Relaxed surfaces of HfZr4N5 (R-3m)

Miller indices refer to the conventional cell with roughly a = 3.2 Å, c = 41.2 Å. A slab's termination, or an adsorbate's site, needn't be the most stable one. Unless it was free, the lattice is the bulk crystal's, which may come from another functional.

A (01-12) slab (3 Hf, 15 N and 12 Zr atoms), relaxed in RPBE:
30
Lattice="3.225 0 0 0 13.9359 0 0 0 24.9689" pbc="T T F"
N 0 3.974 7.882
Zr 1.613 2.512 8.398
Zr 1.613 5.28 8.721
N 0 0.972 8.936
N 0 6.584 9.664
Hf 1.613 13.657 9.833
N 1.613 3.7 10.312
N 0 12.145 10.393
Zr 1.613 7.657 10.78
Zr 0 2.143 11.087
Zr 1.613 10.774 11.233
Zr 0 5.021 11.472
N 1.613 0.663 11.772
N 0 9.108 11.834
N 1.613 6.222 12.484
Hf 0 13.19 12.484
N 0 3.335 13.135
N 1.613 11.781 13.196
Zr 0 7.423 13.497
Zr 1.613 1.669 13.736
Zr 0 10.3 13.882
Zr 1.613 4.786 14.189
N 0 0.298 14.576
N 1.613 8.743 14.657
Hf 1.613 12.723 15.136
N 0 5.86 15.304
N 0 11.472 16.033
Zr 1.613 7.163 16.248
Zr 1.613 9.932 16.571
N 0 8.469 17.087

A (01-12) slab with C added as an adsorbate (1 C, 6 Hf, 30 N and 24 Zr atoms), relaxed in RPBE with the first 42 atoms held:
61
Lattice="6.4501 0 0 0 13.9359 0 0 0 24.9689" pbc="T T F"
N 0 3.974 6.632
N 3.225 3.974 6.632
Zr 1.613 2.512 7.148
Zr 4.838 2.512 7.148
Zr 1.613 5.28 7.471
Zr 4.838 5.28 7.471
N 0 0.972 7.686
N 3.225 0.972 7.686
N 0 6.584 8.414
N 3.225 6.584 8.414
Hf 1.613 13.657 8.583
Hf 4.838 13.657 8.583
N 1.613 3.7 9.062
N 4.838 3.7 9.062
N 0 12.145 9.143
N 3.225 12.145 9.143
Zr 1.613 7.657 9.53
Zr 4.838 7.657 9.53
Zr 0 2.143 9.837
Zr 3.225 2.143 9.837
Zr 1.613 10.774 9.983
Zr 4.838 10.774 9.983
Zr 0 5.021 10.222
Zr 3.225 5.021 10.222
N 1.613 0.663 10.522
N 4.838 0.663 10.522
N 0 9.108 10.584
N 3.225 9.108 10.584
N 1.613 6.222 11.234
N 4.838 6.222 11.234
Hf 0 13.19 11.234
Hf 3.225 13.19 11.234
N 0 3.335 11.885
N 3.225 3.335 11.885
N 1.613 11.781 11.946
N 4.838 11.781 11.946
Zr 0 7.423 12.247
Zr 3.225 7.423 12.247
Zr 1.613 1.669 12.486
Zr 4.838 1.669 12.486
Zr 0 10.3 12.632
Zr 3.225 10.3 12.632
Zr 1.584 4.77 12.993
Zr 4.866 4.77 12.993
N 0 0.177 13.275
N 3.225 0.296 13.311
C 0 3.116 13.359
N 1.618 8.745 13.417
N 4.832 8.745 13.417
Hf 1.607 12.712 13.884
Hf 4.843 12.712 13.884
N 3.225 5.854 14.091
N 0 6.017 14.056
N 0 11.482 14.792
N 3.225 11.475 14.79
Zr 1.617 7.194 15.02
Zr 4.833 7.194 15.02
Zr 1.611 9.952 15.331
Zr 4.84 9.952 15.331
N 0 8.502 15.866
N 3.225 8.484 15.86
